Relaxed structures: Mg(0001) on Hf-ended SrHfO3(010) (orthorhombic perovskite structure)

The metal film is strained to fit the substrate, and the learned potential PET-MAD placed it. DFT then relaxed the substrate's upper half and the film's two nearest planes, with the rest of the film rigid.

The substrate's slab alone (16 Hf, 48 O and 16 Sr atoms), relaxed in r2SCAN+rVV10:
80
Lattice="11.5074 0 0 0 11.5621 0 0 0 27.6513" pbc="T T F"
O 3.259 0.15 5.5
O 9.013 0.15 5.5
O 5.371 3.041 5.5
O 11.125 3.041 5.5
O 3.259 5.931 5.5
O 9.013 5.931 5.5
O 5.371 8.822 5.5
O 11.125 8.822 5.5
Sr 2.976 2.668 5.642
Sr 8.73 2.668 5.642
Sr 5.654 5.559 5.641
Sr 11.408 5.559 5.641
Sr 2.976 8.449 5.642
Sr 8.73 8.449 5.642
Sr 5.654 11.34 5.641
Sr 11.408 11.34 5.641
O 1.212 1.206 7.228
O 6.965 1.206 7.228
O 1.665 4.096 7.228
O 7.419 4.096 7.228
O 1.212 6.987 7.228
O 6.965 6.987 7.228
O 1.665 9.878 7.228
O 7.419 9.878 7.228
Hf 0.007 2.865 7.483
Hf 5.761 2.865 7.483
Hf 2.87 5.756 7.483
Hf 8.624 5.756 7.483
Hf 0.007 8.646 7.483
Hf 5.761 8.646 7.483
Hf 2.87 11.537 7.483
Hf 8.624 11.537 7.483
O 4.128 1.633 7.822
O 9.881 1.633 7.822
O 4.503 4.524 7.822
O 10.257 4.524 7.822
O 4.128 7.414 7.822
O 9.881 7.414 7.822
O 4.503 10.305 7.822
O 10.257 10.305 7.822
O 0.384 2.862 9.561
O 6.138 2.862 9.561
O 2.49 5.752 9.561
O 8.244 5.752 9.561
O 0.384 8.643 9.561
O 6.138 8.643 9.561
O 2.49 11.533 9.561
O 8.244 11.533 9.561
Sr 5.694 0.102 9.686
Sr 11.448 0.102 9.686
Sr 2.933 2.993 9.686
Sr 8.687 2.993 9.686
Sr 5.694 5.883 9.686
Sr 11.448 5.883 9.686
Sr 2.933 8.774 9.686
Sr 8.687 8.774 9.686
O 4.266 1.512 11.302
O 10.02 1.512 11.302
O 4.357 4.402 11.305
O 10.111 4.402 11.305
O 4.266 7.293 11.302
O 10.02 7.293 11.302
O 4.357 10.183 11.305
O 10.111 10.183 11.305
Hf 2.814 0.033 11.493
Hf 8.568 0.033 11.493
Hf 0.057 2.924 11.493
Hf 5.811 2.924 11.493
Hf 2.814 5.814 11.493
Hf 8.568 5.814 11.493
Hf 0.057 8.705 11.493
Hf 5.811 8.705 11.493
O 1.364 1.398 11.788
O 7.117 1.398 11.788
O 1.505 4.29 11.787
O 7.259 4.29 11.787
O 1.364 7.179 11.788
O 7.117 7.179 11.788
O 1.505 10.071 11.787
O 7.259 10.071 11.787

The strained film alone (60 Mg atoms), relaxed in r2SCAN+rVV10:
60
Lattice="11.5074 0 0 0 11.5621 0 0 0 27.6513" pbc="T T F"
Mg 7.114 0.456 13.931
Mg 4.045 1.227 13.931
Mg 0.976 1.998 13.931
Mg 9.415 2.768 13.931
Mg 6.347 3.539 13.931
Mg 3.278 4.31 13.931
Mg 0.209 5.081 13.931
Mg 8.648 5.851 13.931
Mg 5.579 6.622 13.931
Mg 2.511 7.393 13.931
Mg 10.95 8.164 13.931
Mg 7.881 8.935 13.931
Mg 4.812 9.706 13.931
Mg 1.744 10.476 13.931
Mg 10.182 11.247 13.931
Mg 2.296 0.662 16.541
Mg 10.735 1.433 16.541
Mg 7.666 2.204 16.541
Mg 4.598 2.975 16.541
Mg 1.529 3.746 16.541
Mg 9.968 4.517 16.541
Mg 6.899 5.287 16.541
Mg 3.83 6.058 16.541
Mg 0.762 6.829 16.541
Mg 9.2 7.6 16.541
Mg 6.132 8.371 16.541
Mg 3.063 9.141 16.541
Mg 11.502 9.912 16.541
Mg 8.433 10.683 16.541
Mg 5.365 11.454 16.541
Mg 7.12 0.448 19.148
Mg 4.052 1.219 19.148
Mg 0.983 1.99 19.148
Mg 9.422 2.76 19.148
Mg 6.353 3.531 19.148
Mg 3.284 4.302 19.148
Mg 0.216 5.073 19.148
Mg 8.655 5.844 19.148
Mg 5.586 6.615 19.148
Mg 2.517 7.385 19.148
Mg 10.956 8.156 19.148
Mg 7.887 8.927 19.148
Mg 4.819 9.698 19.148
Mg 1.75 10.469 19.148
Mg 10.189 11.239 19.148
Mg 2.261 0.705 21.71
Mg 10.7 1.476 21.71
Mg 7.632 2.247 21.71
Mg 4.563 3.017 21.71
Mg 1.494 3.788 21.71
Mg 9.933 4.559 21.71
Mg 6.864 5.33 21.71
Mg 3.796 6.101 21.71
Mg 0.727 6.871 21.71
Mg 9.166 7.642 21.71
Mg 6.097 8.413 21.71
Mg 3.029 9.184 21.71
Mg 11.467 9.955 21.71
Mg 8.399 10.726 21.71
Mg 5.33 11.496 21.71
